Relaxed structures: Im-3m Na(100) on Fm-3m NaBr(100)

1 cell of Na(100) on 1 of NaBr(100), with [010] along [011]; the film is strained by −0.4% and −0.4% in the plane and +1.1% along its normal. The learned potential PET-MAD placed the film on the substrate, for up to three pairs of terminations. DFT then relaxed up to 6 Å on each side of the interface, with the rest of the substrate held and the rest of the film rigid, and the same atoms of each slab alone.

The interface (Br7Na13), relaxed in r2SCAN+rVV10:
20
Lattice="4.165 0 0 0 4.165 0 0 0 44.8" pbc="T T F"
Br 2.084 2.077 6.733
Na 0.003 4.162 6.862
Na 2.091 2.085 9.724
Br 0 4.162 9.761
Na 0 0 12.694
Br 2.083 2.083 12.694
Br 0 0 15.639
Na 2.083 2.083 15.639
Na 0 0 18.584
Br 2.083 2.083 18.584
Br 0.007 0.006 21.544
Na 2.089 2.088 21.523
Na 0.017 0.012 24.506
Br 2.098 2.094 24.477
Na 2.123 2.107 27.47
Na 0.049 0.027 29.584
Na 2.139 2.112 31.825
Na 0.06 0.033 34.101
Na 2.134 2.105 36.2
Na 0.053 0.026 38.328

The strained slab of Im-3m Na(100) alone (Na6), relaxed in r2SCAN+rVV10:
6
Lattice="4.165 0 0 0 4.165 0 0 0 24" pbc="T T F"
Na 2.148 2.119 6.541
Na 0.064 0.035 8.688
Na 2.146 2.117 10.865
Na 0.064 0.035 13.063
Na 2.137 2.107 15.162
Na 0.056 0.029 17.291
